Relaxed structures: HgInAsSe

In HgInAsSe, every As atom was replaced by P, Sb or Bi. Each began in the structure of HgInAsSe, and the atoms and the lattice relaxed within its symmetry.

HgInAsSe (R3m), relaxed in LDA (GPAW):
{"group": "R3m", "cell": {"a": 4.267, "c": 21.001}, "sites": [["As", "3a", 0, 0, 0.8788], ["Hg", "3a", 0, 0, 0.0004], ["In", "3a", 0, 0, 0.5067], ["Se", "3a", 0, 0, 0.3827]]}

HgInSbSe (R3m), relaxed in r2SCAN (VASP):
{"group": "R3m", "cell": {"a": 4.549, "c": 21.89}, "sites": [["Hg", "3a", 0, 0, 0.0046], ["In", "3a", 0, 0, 0.5024], ["Sb", "3a", 0, 0, 0.8792], ["Se", "3a", 0, 0, 0.3824]]}

HgInSbSe (R3m), relaxed in LDA (GPAW):
{"group": "R3m", "cell": {"a": 4.449, "c": 21.493}, "sites": [["Hg", "3a", 0, 0, 0.9943], ["In", "3a", 0, 0, 0.4978], ["Sb", "3a", 0, 0, 0.1205], ["Se", "3a", 0, 0, 0.6188]]}

HgInBiSe (R3m), relaxed in PBEsol (VASP):
{"group": "R3m", "cell": {"a": 4.59, "c": 22.096}, "sites": [["Bi", "3a", 0, 0, 0.8803], ["Hg", "3a", 0, 0, 0.0089], ["In", "3a", 0, 0, 0.4992], ["Se", "3a", 0, 0, 0.3802]]}

HgInBiSe (R3m), relaxed in LDA (GPAW):
{"group": "R3m", "cell": {"a": 4.523, "c": 21.825}, "sites": [["Bi", "3a", 0, 0, 0.8803], ["Hg", "3a", 0, 0, 0.009], ["In", "3a", 0, 0, 0.4993], ["Se", "3a", 0, 0, 0.38]]}

HgInSbSe (R3m), held on the lattice of HgInAsSe, relaxed in r2SCAN (VASP):
{"group": "R3m", "cell": {"a": 4.34, "c": 21.388}, "sites": [["Hg", "3a", 0, 0, 0.0051], ["In", "3a", 0, 0, 0.5014], ["Sb", "3a", 0, 0, 0.8803], ["Se", "3a", 0, 0, 0.3818]]}

HgInSbSe (R3m), held on the lattice of HgInAsSe, relaxed in PBEsol (VASP):
{"group": "R3m", "cell": {"a": 4.321, "c": 21.229}, "sites": [["Hg", "3a", 0, 0, 0.9939], ["In", "3a", 0, 0, 0.4989], ["Sb", "3a", 0, 0, 0.1194], ["Se", "3a", 0, 0, 0.6192]]}

HgInSbSe (R3m), held on the lattice of HgInAsSe, relaxed in LDA (GPAW):
{"group": "R3m", "cell": {"a": 4.267, "c": 20.997}, "sites": [["Hg", "3a", 0, 0, 0.9939], ["In", "3a", 0, 0, 0.4988], ["Sb", "3a", 0, 0, 0.1195], ["Se", "3a", 0, 0, 0.6192]]}
